Relaxed structures from a DFT study of interstitial H in amorphous In-Zn oxide (In:Zn = 1:2)

They can include metastable forms and reference structures, such as a clean host or a free molecule. Learned potentials proposed many of the starting structures, and made any amorphous part.

A periodic cell (HIn24O84Zn48, charge +1), relaxed in r2SCAN:
157
Lattice="12.6061 0 0 0 12.6061 0 0 0 12.6061" pbc="T T T"
O 4.818 4.557 0.106
Zn 4.925 8.271 0.235
O 12.554 8.327 0.298
Zn 4.262 12.483 0.259
In 8.076 9.983 0.374
Zn 1.221 11.861 0.443
O 10.222 10.292 0.488
O 9.571 5.054 0.559
Zn 11.709 6.602 0.566
In 11.878 1.541 0.928
O 12.557 4.899 0.895
Zn 8.158 3.788 0.972
O 4.256 1.763 1.142
O 6.125 9.523 1.093
Zn 2.55 2.711 1.187
Zn 8.783 0.602 1.462
In 8.652 6.765 1.516
O 1.251 1.251 1.639
O 1.919 7.145 1.748
O 7.537 2.128 1.777
O 7.205 5.322 1.935
O 0.777 10.654 1.865
O 7.886 11.48 1.949
Zn 11.368 10.939 1.995
O 10.684 0.165 2.095
O 10.686 2.778 2.119
In 5.101 5.086 2.095
Zn 1.467 5.285 2.092
O 4.838 7.207 2.07
Zn 0.701 8.702 2.079
O 4.126 11.859 2.123
Zn 5.93 11.169 2.252
O 10.658 6.74 2.369
O 3.024 4.206 2.452
In 11.066 4.683 2.583
O 8.224 8.369 2.833
Zn 2.498 11.089 2.791
Zn 4.399 1.057 2.94
Zn 3.199 7.543 3.145
In 6.205 8.353 3.184
Zn 8.736 10.263 3.33
Zn 1.384 1.109 3.588
Zn 10.786 1.456 3.595
O 10.72 9.963 3.575
O 0.271 4.891 3.681
O 3.03 9.422 3.67
In 7.054 2.309 3.766
Zn 10.993 8.025 3.753
O 5.417 4.099 3.946
O 0.384 8.226 4.001
O 6.018 10.29 3.997
O 5.742 0.782 4.314
O 3.119 1.816 4.26
O 9.061 1.621 4.411
O 1.456 11.804 4.403
O 12.431 1.76 4.567
In 3.257 4.016 4.645
O 2.853 6.236 4.616
Zn 0.892 6.478 4.708
O 10.342 4.518 4.945
O 5.384 7.828 5.115
Zn 4.373 9.735 5.114
In 1.398 9.752 5.094
O 8.711 10.794 5.203
Zn 6.34 11.715 5.305
Zn 9.162 0.1 5.534
In 12.38 3.743 5.471
O 7.346 3.17 5.631
O 10.525 7.873 5.681
Zn 0.212 0.065 5.789
Zn 9.33 3.11 5.791
In 6.293 4.914 5.795
In 10.624 10.125 5.761
Zn 9.578 6.122 5.868
In 3.804 0.773 5.979
O 1.778 3.647 6.141
O 4.487 11.424 6.16
O 7.706 6.346 6.313
O 10.957 12.51 6.327
O 0.184 5.83 6.418
In 3.858 6.932 6.396
O 2.833 8.883 6.369
O 4.349 4.764 6.486
O 12.56 10.213 6.543
O 7.504 12.58 6.643
Zn 6.695 8.097 6.663
O 1.856 0.541 6.859
Zn 11.688 7.241 7.136
Zn 8.152 10.802 7.236
O 6.546 9.853 7.311
O 4.912 1.8 7.446
In 7.06 1.853 7.364
O 11.976 2.801 7.442
O 9.171 2.406 7.588
Zn 1.312 2.241 7.718
Zn 10.694 1.171 7.845
O 10.252 5.89 7.84
O 9.933 10.249 7.835
In 1.496 5.099 7.899
O 5.565 6.967 7.869
Zn 4.867 10.526 7.94
O 6.665 4.037 8.168
O 2.711 6.759 8.21
Zn 2.044 8.708 8.174
Zn 7.324 6.183 8.431
H 9.714 6.447 8.441
In 4.558 3.743 8.476
Zn 2.237 12.195 8.514
Zn 10.989 4.11 8.552
O 0.077 8.068 8.582
In 12.013 10.111 8.63
O 2.491 3.513 8.783
O 8.325 7.887 9.053
O 3.878 9.172 9.06
O 1.423 10.515 9.156
O 4.094 11.845 9.208
O 12.588 4.909 9.444
O 1.486 1.106 9.497
O 7.16 1.33 9.498
Zn 9.081 9.553 9.502
In 4.44 7.273 9.638
O 10.853 0.49 9.706
Zn 5.199 0.718 9.7
In 7.832 3.382 9.79
O 9.868 3.709 10.131
O 4.549 5.232 10.066
Zn 12.599 6.822 10.059
O 7.825 5.564 10.298
Zn 2.644 2.299 10.41
O 4.566 2.435 10.354
O 10.906 9.87 10.375
Zn 0.011 0.855 10.557
In 3.105 10.376 10.595
Zn 7.687 7.574 10.823
Zn 10.178 2 10.927
Zn 7.577 0.086 11.016
O 8.293 10.836 10.966
Zn 9.639 5.39 11.227
O 1.62 6.119 11.257
O 11.074 6.705 11.269
O 5.818 7.353 11.338
Zn 6.119 5.321 11.414
In 10.367 11.648 11.414
In 0.342 4.331 11.491
Zn 3.258 4.957 11.505
O 11.963 2.491 11.654
O 5.804 0.329 11.785
O 7.233 3.468 11.809
O 3.306 8.675 11.828
O 2.727 11.875 11.934
O 2.167 3.362 11.969
Zn 10.825 8.696 11.973
O 9.187 0.753 12.068
O 12.209 12.438 12.171
In 5.534 2.443 12.279
Zn 1.803 7.654 12.435
O 8.723 8.03 12.407

A periodic cell (HIn24O84Zn48, charge +1), relaxed in HSE06:
157
Lattice="12.6061 0 0 0 12.6061 0 0 0 12.6061" pbc="T T T"
O 4.807 4.563 0.108
Zn 4.924 8.293 0.224
O 12.555 8.345 0.301
Zn 1.155 11.595 0.284
Zn 4.2 12.505 0.254
In 8.083 9.992 0.364
O 10.22 10.307 0.469
O 9.568 5.053 0.572
Zn 11.709 6.621 0.556
O 12.576 4.929 0.885
In 11.95 1.515 0.95
Zn 8.125 3.8 0.959
O 4.26 1.779 1.126
O 6.147 9.52 1.088
Zn 2.565 2.749 1.191
Zn 8.808 0.593 1.464
In 8.653 6.766 1.52
O 1.266 1.37 1.716
O 7.6 2.138 1.811
O 1.921 7.157 1.758
O 7.186 5.348 1.886
O 0.767 10.641 1.863
O 7.902 11.464 1.942
Zn 11.344 10.941 2.009
O 10.712 0.177 2.096
O 10.75 2.78 2.107
In 5.102 5.101 2.093
Zn 1.47 5.304 2.118
O 4.839 7.216 2.078
Zn 0.699 8.692 2.099
O 4.121 11.866 2.109
Zn 5.931 11.165 2.244
O 10.654 6.73 2.364
O 3.039 4.235 2.469
In 11.089 4.684 2.534
Zn 2.481 11.118 2.792
Zn 4.4 1.064 2.93
O 8.213 8.333 2.864
Zn 3.203 7.558 3.152
In 6.202 8.355 3.173
Zn 8.72 10.238 3.341
Zn 1.395 1.166 3.632
Zn 10.803 1.485 3.586
O 10.711 9.944 3.578
O 0.248 4.91 3.682
O 3.012 9.442 3.67
In 7.11 2.273 3.778
Zn 10.992 8.008 3.76
O 5.423 4.137 3.944
O 0.382 8.226 4.018
O 6.031 10.283 3.985
O 5.787 0.766 4.245
O 3.159 1.821 4.291
O 9.094 1.609 4.437
O 1.437 11.804 4.41
O 12.427 1.776 4.606
In 3.28 4.028 4.649
O 2.853 6.243 4.621
Zn 0.896 6.476 4.724
O 10.347 4.506 4.986
O 5.37 7.844 5.103
Zn 4.372 9.743 5.094
In 1.395 9.757 5.095
O 8.735 10.792 5.209
Zn 6.333 11.738 5.28
In 12.373 3.761 5.474
Zn 9.196 0.093 5.568
O 7.34 3.15 5.629
O 10.52 7.857 5.685
Zn 0.205 0.075 5.787
Zn 9.329 3.098 5.812
In 6.299 4.89 5.786
In 10.62 10.088 5.764
Zn 9.574 6.109 5.883
In 3.792 0.769 6.002
O 1.774 3.67 6.114
O 4.495 11.435 6.143
O 7.695 6.321 6.306
O 0.186 5.83 6.435
In 3.862 6.934 6.379
O 2.828 8.884 6.36
O 10.974 12.503 6.376
O 4.365 4.769 6.479
O 12.544 10.162 6.539
Zn 6.684 8.085 6.639
O 7.505 12.58 6.63
O 1.859 0.543 6.866
Zn 11.683 7.232 7.147
Zn 8.146 10.794 7.208
O 6.555 9.829 7.331
O 4.923 1.806 7.419
In 7.063 1.839 7.372
O 11.974 2.826 7.448
O 9.155 2.392 7.605
Zn 1.302 2.247 7.703
O 5.574 6.95 7.846
O 9.932 10.225 7.828
Zn 10.693 1.184 7.868
In 1.5 5.097 7.892
O 10.245 5.901 7.869
Zn 4.873 10.515 7.926
O 6.668 4.02 8.178
O 2.72 6.744 8.182
Zn 2.043 8.692 8.163
Zn 7.339 6.178 8.428
In 4.566 3.736 8.457
H 9.717 6.468 8.464
Zn 2.218 12.2 8.535
Zn 10.997 4.124 8.58
O 0.079 8.056 8.594
In 12.015 10.086 8.62
O 2.502 3.515 8.742
O 8.338 7.867 9.083
O 3.881 9.142 9.058
O 1.417 10.504 9.151
O 4.091 11.828 9.19
O 1.469 1.118 9.495
O 7.15 1.328 9.497
O 0.005 4.899 9.466
Zn 9.088 9.546 9.496
In 4.465 7.248 9.589
O 10.843 0.51 9.733
Zn 5.194 0.704 9.709
In 7.826 3.373 9.794
O 4.541 5.225 10.046
O 9.852 3.705 10.145
Zn 12.599 6.811 10.076
O 4.551 2.431 10.323
O 7.806 5.552 10.313
Zn 2.629 2.327 10.381
O 10.914 9.898 10.364
Zn 12.605 0.875 10.564
In 3.126 10.358 10.564
Zn 7.669 7.564 10.842
Zn 7.557 0.089 11.032
Zn 10.185 2.012 10.972
O 8.287 10.835 10.968
Zn 9.629 5.389 11.239
O 1.618 6.135 11.269
O 11.059 6.722 11.272
O 5.784 7.359 11.312
Zn 6.1 5.321 11.409
In 10.352 11.662 11.402
In 0.355 4.328 11.508
Zn 3.257 4.976 11.496
O 11.974 2.492 11.689
O 5.764 0.333 11.77
O 7.206 3.442 11.8
O 3.283 8.75 11.888
O 2.704 11.843 11.894
O 2.175 3.376 11.953
Zn 10.834 8.72 11.961
O 9.172 0.743 12.067
In 5.492 2.449 12.238
O 12.206 12.425 12.164
Zn 1.809 7.666 12.447
O 8.704 8.034 12.426

A periodic cell (HIn24O84Zn48, charge -1), relaxed in r2SCAN:
157
Lattice="12.6061 0 0 0 12.6061 0 0 0 12.6061" pbc="T T T"
O 4.664 4.482 0.139
Zn 4.303 12.463 0.236
Zn 4.858 8.297 0.261
O 12.572 8.369 0.293
In 8.066 10.047 0.408
O 10.217 10.286 0.53
Zn 1.257 12.041 0.477
O 9.549 5.068 0.602
Zn 11.78 6.64 0.579
In 11.574 1.493 0.771
O 12.527 4.887 0.835
O 4.173 1.743 1.116
Zn 8.107 3.847 1.053
O 6.119 9.513 1.092
Zn 2.463 2.674 1.153
Zn 8.655 0.654 1.478
In 8.65 6.818 1.498
O 1.087 1.263 1.565
O 7.426 2.208 1.815
O 1.871 7.119 1.754
O 0.792 10.691 1.823
O 7.125 5.436 1.864
Zn 11.394 10.965 2.023
O 7.869 11.499 1.994
O 10.6 2.784 2.107
In 5.027 5.055 2.095
Zn 1.422 5.251 2.069
O 4.798 7.197 2.059
Zn 0.729 8.751 2.064
O 4.107 11.848 2.126
O 10.638 0.134 2.181
Zn 5.914 11.182 2.248
O 10.67 6.779 2.34
O 2.921 4.148 2.441
In 11.025 4.688 2.531
O 8.219 8.386 2.846
Zn 2.49 11.068 2.784
Zn 4.368 1.068 2.918
Zn 3.171 7.535 3.127
In 6.195 8.337 3.173
Zn 8.725 10.28 3.35
Zn 1.296 1.093 3.49
Zn 10.715 1.48 3.583
O 0.226 4.896 3.645
O 10.713 9.974 3.593
Zn 11.012 8.043 3.746
O 3.014 9.404 3.688
In 6.893 2.417 3.848
O 5.309 3.887 3.779
O 0.404 8.236 3.987
O 6.029 10.297 3.982
O 3.032 1.741 4.233
O 5.653 0.786 4.379
O 8.93 1.634 4.354
O 1.399 11.771 4.37
O 12.385 1.763 4.537
In 3.302 3.93 4.625
O 2.842 6.172 4.564
Zn 0.876 6.466 4.665
O 10.343 4.519 4.806
O 5.356 7.84 5.079
In 1.396 9.744 5.13
Zn 4.403 9.692 5.099
O 8.681 10.801 5.222
Zn 6.292 11.705 5.348
In 12.39 3.728 5.434
Zn 9.097 0.128 5.498
Zn 9.271 3.158 5.645
Zn 0.178 0.065 5.714
O 7.291 3.305 5.715
O 10.574 7.888 5.674
Zn 9.663 6.096 5.772
In 10.617 10.152 5.766
In 3.78 0.722 5.938
O 1.796 3.594 6.124
O 4.411 11.372 6.141
O 10.921 12.476 6.232
In 3.816 6.863 6.304
O 0.21 5.788 6.375
O 7.876 6.495 6.426
O 2.802 8.83 6.406
O 4.359 4.608 6.487
In 6.408 5.026 6.494
O 12.552 10.221 6.578
Zn 6.696 8.067 6.721
O 7.495 12.591 6.689
O 1.812 0.494 6.812
Zn 11.644 7.117 7.168
O 6.425 9.865 7.171
Zn 8.084 10.753 7.223
O 9.305 2.413 7.405
O 12.022 2.786 7.414
O 4.944 1.603 7.533
In 7.247 1.844 7.546
Zn 1.29 2.164 7.729
O 10.233 5.804 7.737
O 5.508 6.803 7.654
Zn 10.741 1.146 7.766
O 9.881 10.218 7.832
In 1.494 4.994 7.865
Zn 4.742 10.399 7.93
O 2.707 6.648 8.168
Zn 2.022 8.592 8.212
O 6.581 3.814 8.275
Zn 2.01 12.047 8.425
In 4.485 3.541 8.515
Zn 10.954 4.111 8.473
Zn 8.686 6.642 8.468
O 0.046 7.998 8.575
In 11.943 10.022 8.643
O 2.45 3.401 8.838
O 7.989 8.284 9.137
O 3.804 11.669 9.109
O 3.856 9.01 9.16
O 1.337 10.374 9.201
Zn 5.032 0.527 9.287
H 6.341 12.096 9.29
O 12.594 4.893 9.41
O 1.426 1 9.461
In 4.517 7.08 9.47
O 10.816 0.413 9.608
Zn 9.022 9.772 9.598
O 7.856 1.602 9.714
In 7.83 3.704 9.912
O 9.913 3.768 10.117
O 4.567 5.08 10.059
Zn 0.009 6.773 10.064
O 8.073 5.789 10.231
O 4.604 2.115 10.356
O 10.854 9.905 10.404
Zn 12.518 0.892 10.511
Zn 2.653 2.057 10.462
Zn 9.884 1.889 10.635
In 3 10.34 10.628
Zn 7.2 12.591 10.686
Zn 7.541 7.614 10.875
O 8.3 10.979 11.053
Zn 9.762 5.394 11.277
O 1.624 6.094 11.26
O 11.105 6.776 11.292
O 5.674 7.28 11.347
In 0.314 4.242 11.44
O 11.878 2.473 11.537
Zn 3.199 4.878 11.466
In 10.349 11.699 11.486
Zn 5.988 5.356 11.577
O 2.135 3.264 11.895
O 7.097 3.719 11.869
O 2.747 11.968 11.899
Zn 10.829 8.731 11.994
O 3.198 8.869 12.083
O 12.237 12.398 12.117
O 6.082 0.305 12.234
O 9.543 0.903 12.308
In 5.589 2.367 12.33
Zn 1.801 7.627 12.436
O 8.657 8.086 12.396

A periodic cell (HIn24O84Zn48, charge -1), relaxed in HSE06:
157
Lattice="12.6061 0 0 0 12.6061 0 0 0 12.6061" pbc="T T T"
O 4.658 4.497 0.13
Zn 4.866 8.3 0.244
Zn 4.287 12.466 0.239
O 12.568 8.354 0.312
In 8.078 10.043 0.406
O 10.222 10.292 0.521
Zn 1.248 12.03 0.468
O 9.534 5.07 0.61
Zn 11.748 6.634 0.581
In 11.587 1.495 0.776
O 12.528 4.898 0.841
Zn 8.076 3.849 1.044
O 4.176 1.754 1.1
Zn 2.466 2.678 1.144
O 6.13 9.509 1.083
Zn 8.675 0.649 1.497
In 8.639 6.81 1.509
O 1.095 1.265 1.567
O 1.881 7.128 1.764
O 0.798 10.692 1.828
O 7.473 2.207 1.857
O 7.113 5.438 1.856
Zn 11.389 10.968 2.034
O 7.882 11.48 1.986
O 10.65 2.796 2.112
In 5.029 5.049 2.082
Zn 1.419 5.267 2.083
O 4.808 7.191 2.064
Zn 0.739 8.752 2.074
O 4.116 11.859 2.13
O 10.655 0.146 2.182
Zn 5.919 11.166 2.244
O 2.916 4.153 2.441
O 10.651 6.763 2.354
In 11.035 4.692 2.539
Zn 2.498 11.067 2.793
Zn 4.373 1.083 2.91
O 8.2 8.359 2.864
Zn 3.183 7.533 3.133
In 6.186 8.336 3.167
Zn 8.713 10.255 3.364
Zn 1.3 1.107 3.495
Zn 10.723 1.496 3.582
O 10.709 9.966 3.599
O 5.301 3.864 3.745
O 0.219 4.907 3.653
O 3.011 9.405 3.692
Zn 11.015 8.038 3.755
In 6.903 2.416 3.856
O 0.406 8.234 3.997
O 6.038 10.287 3.98
O 3.044 1.74 4.244
O 5.665 0.795 4.364
O 8.946 1.625 4.37
O 1.397 11.759 4.378
O 12.395 1.773 4.546
In 3.313 3.932 4.615
O 2.85 6.168 4.57
Zn 0.887 6.464 4.68
O 10.352 4.512 4.824
O 5.348 7.838 5.067
In 1.392 9.74 5.128
Zn 4.402 9.695 5.096
O 8.699 10.799 5.231
Zn 6.286 11.723 5.336
In 12.396 3.737 5.434
Zn 9.114 0.127 5.524
Zn 9.268 3.15 5.646
Zn 0.188 0.073 5.708
O 7.288 3.309 5.709
O 10.57 7.883 5.679
Zn 9.663 6.092 5.791
In 10.619 10.142 5.77
In 3.784 0.719 5.937
O 1.798 3.618 6.102
O 4.42 11.379 6.136
O 10.94 12.471 6.25
In 3.817 6.86 6.297
O 0.209 5.788 6.387
O 7.868 6.477 6.439
O 2.796 8.822 6.392
O 4.379 4.604 6.47
In 6.414 5.014 6.507
O 12.544 10.183 6.573
Zn 6.676 8.054 6.694
O 7.494 12.591 6.686
O 1.827 0.498 6.812
Zn 11.643 7.116 7.175
O 6.43 9.846 7.186
Zn 8.081 10.747 7.207
O 9.293 2.399 7.404
O 12.022 2.806 7.406
O 4.947 1.605 7.517
In 7.251 1.837 7.546
O 5.496 6.796 7.644
Zn 1.288 2.169 7.707
Zn 10.74 1.152 7.772
O 10.231 5.814 7.755
O 9.89 10.216 7.833
In 1.491 4.997 7.859
Zn 4.753 10.399 7.937
O 2.71 6.636 8.147
Zn 2.023 8.587 8.199
O 6.582 3.806 8.275
Zn 2.01 12.062 8.442
In 4.488 3.543 8.494
Zn 10.965 4.126 8.488
Zn 8.668 6.636 8.48
O 0.047 7.993 8.586
In 11.949 10.005 8.635
O 2.46 3.407 8.797
O 3.803 11.658 9.113
O 8.02 8.284 9.17
O 3.843 8.998 9.155
O 1.331 10.377 9.193
Zn 5.023 0.528 9.274
H 6.338 12.084 9.284
O 0.006 4.885 9.424
O 1.407 1.017 9.455
In 4.517 7.08 9.452
O 10.806 0.436 9.622
Zn 9.045 9.778 9.605
O 7.83 1.605 9.703
In 7.826 3.688 9.912
O 4.552 5.085 10.036
O 9.897 3.772 10.12
Zn -0.001 6.764 10.075
O 8.041 5.77 10.241
O 4.583 2.127 10.325
Zn 2.633 2.097 10.427
O 10.878 9.933 10.402
Zn 12.506 0.911 10.516
In 2.992 10.325 10.616
Zn 9.893 1.902 10.658
Zn 7.21 12.59 10.693
Zn 7.539 7.613 10.89
O 8.313 10.982 11.067
Zn 9.737 5.4 11.288
O 1.612 6.098 11.272
O 11.088 6.782 11.296
O 5.663 7.279 11.322
In 0.317 4.252 11.46
Zn 3.195 4.894 11.455
Zn 5.978 5.35 11.547
In 10.352 11.71 11.495
O 11.883 2.491 11.558
O 2.132 3.277 11.883
O 7.072 3.696 11.857
O 2.747 11.923 11.903
Zn 10.861 8.756 11.987
O 3.201 8.859 12.06
O 12.232 12.413 12.119
O 6.049 0.328 12.199
O 9.553 0.902 12.315
In 5.543 2.372 12.276
Zn 1.8 7.631 12.449
O 8.637 8.081 12.425

A periodic cell (HIn24O84Zn48, charge -1), relaxed in r2SCAN:
157
Lattice="12.6061 0 0 0 12.6061 0 0 0 12.6061" pbc="T T T"
O 4.798 4.585 0.028
Zn 4.881 8.24 0.211
O 12.548 8.421 0.222
Zn 4.178 12.547 0.279
Zn 1.211 11.827 0.416
Zn 11.758 6.689 0.532
O 10.204 10.288 0.456
O 9.536 4.957 0.559
In 8.112 9.853 0.691
Zn 8.066 3.743 0.943
O 12.514 4.942 0.864
In 11.839 1.469 0.988
O 4.192 1.823 1.103
O 6.042 9.516 1.127
Zn 2.458 2.719 1.196
In 8.626 6.706 1.462
Zn 8.753 0.597 1.591
O 1.215 1.236 1.656
O 1.852 7.178 1.724
O 7.556 2.129 1.855
O 7.151 5.32 1.874
O 0.761 10.704 1.889
In 5.042 5.02 2.045
O 4.777 7.143 2
Zn 0.716 8.771 2.031
Zn 11.312 10.919 2.016
Zn 1.393 5.336 2.122
O 7.867 11.487 2.075
O 4.122 11.926 2.133
O 10.646 0.137 2.174
O 10.689 2.732 2.172
O 10.637 6.745 2.24
Zn 5.891 11.208 2.276
O 2.911 4.226 2.4
In 11.015 4.67 2.502
O 8.183 8.454 2.635
Zn 2.526 11.109 2.811
Zn 4.381 1.197 2.918
Zn 3.164 7.546 3.102
In 6.153 8.328 3.081
Zn 1.277 1.056 3.611
Zn 11.029 8.051 3.568
O 10.611 9.964 3.572
Zn 8.57 10.292 3.589
Zn 10.671 1.453 3.682
O 5.272 3.763 3.668
O 0.168 4.948 3.67
O 3.12 9.427 3.662
In 6.951 2.392 3.829
O 0.427 8.302 3.964
O 6.167 10.28 3.983
O 3.007 1.815 4.218
O 5.656 0.801 4.329
O 1.52 11.816 4.41
O 8.956 1.528 4.543
O 2.767 6.203 4.535
O 12.347 1.672 4.634
In 3.275 3.966 4.593
Zn 0.782 6.527 4.736
O 10.316 4.356 4.87
O 5.398 7.777 4.979
Zn 4.497 9.651 5.133
In 1.498 9.768 5.105
Zn 6.191 11.736 5.303
In 12.34 3.711 5.435
O 10.625 7.674 5.404
O 8.783 10.652 5.489
O 7.277 3.32 5.67
Zn 9.157 12.597 5.695
Zn 9.245 3.068 5.845
Zn 9.72 6.002 5.76
In 10.674 9.852 5.779
In 3.668 0.741 5.902
Zn 0.123 12.52 5.89
O 1.73 3.665 6.103
O 4.315 11.397 6.09
In 3.852 6.84 6.233
O 4.373 4.647 6.38
O 0.111 5.881 6.446
O 7.924 6.491 6.372
O 2.889 8.823 6.379
In 6.428 5.057 6.468
O 0.033 10.396 6.464
Zn 6.764 8.078 6.609
O 10.884 12.485 6.574
O 7.365 12.584 6.603
O 1.778 0.532 6.881
O 6.29 9.851 6.983
In 6.93 1.833 7.343
Zn 11.522 7.228 7.292
O 4.78 1.698 7.422
O 11.902 2.811 7.441
Zn 7.854 10.88 7.459
O 5.572 6.83 7.573
Zn 1.195 2.218 7.703
O 9.035 2.452 7.689
O 10.603 9.008 7.709
O 10.195 5.778 7.779
Zn 10.595 1.23 7.948
In 1.432 5.102 7.861
Zn 4.71 10.451 7.87
O 2.838 6.601 8.121
O 6.507 3.843 8.226
Zn 2.193 8.53 8.206
In 4.395 3.606 8.435
Zn 8.598 6.567 8.44
Zn 10.982 4.171 8.537
Zn 2.237 12.21 8.523
In 12.225 9.95 8.64
O 0.356 7.952 8.658
O 2.351 3.478 8.779
Zn 9.253 9.68 8.942
O 8.014 8.24 9.127
O 3.936 9.05 9.139
O 1.523 10.511 9.19
O 4.091 11.773 9.202
In 4.645 7.118 9.405
O 1.376 1.065 9.491
O 7.112 1.333 9.517
O 12.584 4.9 9.489
Zn 5.19 0.656 9.699
In 7.905 3.411 9.688
O 10.742 0.566 9.811
O 4.57 5.131 9.996
Zn 0.048 6.797 10.128
O 9.911 3.724 10.174
O 7.95 5.651 10.213
O 4.428 2.349 10.29
O 10.806 9.982 10.262
Zn 2.518 2.243 10.42
H 7.741 10.528 10.542
Zn 12.547 0.823 10.6
In 3.145 10.368 10.626
Zn 7.603 7.632 10.855
Zn 10.16 2.064 11.05
Zn 7.532 0.357 11.186
Zn 9.661 5.404 11.246
Zn 6.16 5.291 11.308
O 1.643 6.131 11.293
O 11.058 6.767 11.256
O 5.732 7.298 11.297
O 8.029 10.994 11.346
Zn 3.252 4.984 11.448
In 10.287 11.674 11.41
In 0.333 4.303 11.506
O 11.972 2.463 11.736
O 7.178 3.485 11.714
O 5.712 0.4 11.795
Zn 10.789 8.742 11.855
O 2.68 11.967 11.872
O 2.163 3.37 11.952
O 3.23 8.904 12.081
O 9.181 0.792 12.178
In 5.397 2.517 12.174
O 12.152 12.391 12.205
Zn 1.806 7.698 12.415
O 8.694 8.009 12.392

A periodic cell (HIn24O84Zn48, charge -1), relaxed in HSE06:
157
Lattice="12.6061 0 0 0 12.6061 0 0 0 12.6061" pbc="T T T"
O 4.797 4.588 0.033
Zn 4.891 8.245 0.201
O 12.558 8.421 0.231
Zn 1.145 11.577 0.256
Zn 4.126 12.561 0.27
O 10.196 10.295 0.439
Zn 11.746 6.695 0.532
O 9.532 4.957 0.572
In 8.109 9.851 0.674
O 12.528 4.959 0.861
In 11.9 1.449 1.013
Zn 8.045 3.749 0.951
O 4.198 1.828 1.096
O 6.054 9.511 1.117
Zn 2.478 2.75 1.205
In 8.629 6.706 1.464
Zn 8.765 0.595 1.591
O 1.222 1.347 1.736
O 1.871 7.178 1.728
O 7.59 2.137 1.898
O 7.146 5.341 1.857
O 0.755 10.68 1.864
In 5.054 5.025 2.046
O 4.796 7.146 2.014
Zn 11.301 10.921 2.018
Zn 1.399 5.343 2.141
Zn 0.728 8.749 2.057
O 7.875 11.471 2.058
O 4.11 11.928 2.117
O 10.665 0.146 2.173
O 10.729 2.734 2.157
O 10.63 6.727 2.247
Zn 5.884 11.198 2.268
O 2.934 4.254 2.414
In 11.037 4.663 2.477
O 8.177 8.442 2.636
Zn 2.496 11.139 2.803
Zn 4.383 1.181 2.921
Zn 3.18 7.544 3.109
In 6.163 8.334 3.083
Zn 8.62 10.29 3.549
Zn 11.028 8.023 3.592
O 3.062 9.435 3.642
O 10.64 9.938 3.566
Zn 1.285 1.101 3.663
Zn 10.673 1.478 3.675
O 5.286 3.759 3.655
O 0.158 4.952 3.67
In 6.95 2.368 3.852
O 0.421 8.274 3.975
O 6.109 10.268 3.965
O 5.677 0.769 4.317
O 3.042 1.815 4.252
O 1.467 11.807 4.395
O 2.783 6.199 4.542
O 8.967 1.524 4.557
In 3.3 3.968 4.595
O 12.335 1.694 4.662
Zn 0.803 6.507 4.754
O 10.322 4.352 4.893
O 5.382 7.794 4.972
Zn 4.447 9.662 5.085
In 1.46 9.766 5.092
Zn 6.218 11.68 5.334
In 12.335 3.721 5.44
O 10.6 7.676 5.422
O 8.786 10.675 5.432
O 7.269 3.318 5.677
Zn 9.159 12.588 5.716
Zn 9.241 3.058 5.846
Zn 9.711 5.995 5.777
In 10.632 9.839 5.791
In 3.702 0.739 5.918
Zn 0.115 12.514 5.893
O 1.73 3.69 6.077
O 4.3 11.393 6.077
In 3.861 6.845 6.225
O 2.854 8.81 6.348
O 4.394 4.654 6.374
O 7.908 6.487 6.374
O 0.002 10.376 6.45
In 6.436 5.056 6.477
O 0.112 5.881 6.461
O 7.361 0 6.616
Zn 6.752 8.107 6.612
O 10.888 12.502 6.599
O 1.8 0.531 6.873
O 6.322 9.9 6.975
Zn 11.512 7.225 7.301
O 4.8 1.715 7.415
In 6.943 1.848 7.354
O 11.915 2.83 7.448
O 5.566 6.842 7.564
Zn 7.812 10.985 7.619
Zn 1.2 2.215 7.678
O 9.031 2.466 7.703
O 10.609 9.009 7.718
O 10.194 5.773 7.792
Zn 4.712 10.444 7.842
In 1.431 5.096 7.852
Zn 10.588 1.24 7.964
O 2.84 6.584 8.097
O 6.513 3.855 8.236
Zn 2.185 8.507 8.176
In 4.408 3.612 8.425
Zn 8.594 6.557 8.445
Zn 2.229 12.214 8.532
Zn 10.986 4.172 8.558
In 12.23 9.933 8.63
O 2.368 3.478 8.737
O 0.356 7.943 8.671
Zn 9.258 9.694 8.95
O 8.035 8.224 9.13
O 3.934 9.029 9.098
O 1.518 10.505 9.178
O 4.095 11.763 9.187
In 4.647 7.111 9.388
O 1.372 1.071 9.494
O 7.106 1.348 9.522
O 12.603 4.884 9.51
Zn 5.183 0.657 9.703
In 7.899 3.41 9.703
O 10.737 0.589 9.834
O 4.561 5.135 9.984
Zn 0.05 6.78 10.138
O 9.897 3.717 10.191
O 7.94 5.633 10.232
O 4.422 2.358 10.273
O 10.85 10.007 10.268
Zn 2.511 2.277 10.388
H 7.781 10.569 10.519
Zn 12.536 0.848 10.6
In 3.167 10.335 10.575
Zn 7.599 7.632 10.85
Zn 10.169 2.073 11.094
Zn 7.511 0.358 11.196
Zn 6.151 5.292 11.304
Zn 9.653 5.403 11.26
O 1.639 6.129 11.305
O 11.052 6.776 11.263
O 5.722 7.299 11.271
Zn 3.255 4.991 11.444
O 8.027 11.001 11.352
In 10.273 11.686 11.399
In 0.344 4.299 11.524
O 7.158 3.466 11.72
O 5.679 0.41 11.785
O 11.985 2.465 11.768
Zn 10.815 8.764 11.845
O 2.17 3.377 11.941
O 2.675 11.881 11.854
O 3.242 8.882 12.032
O 9.167 0.788 12.179
In 5.371 2.522 12.155
O 12.149 12.386 12.196
Zn 1.814 7.695 12.424
O 8.673 8.003 12.405
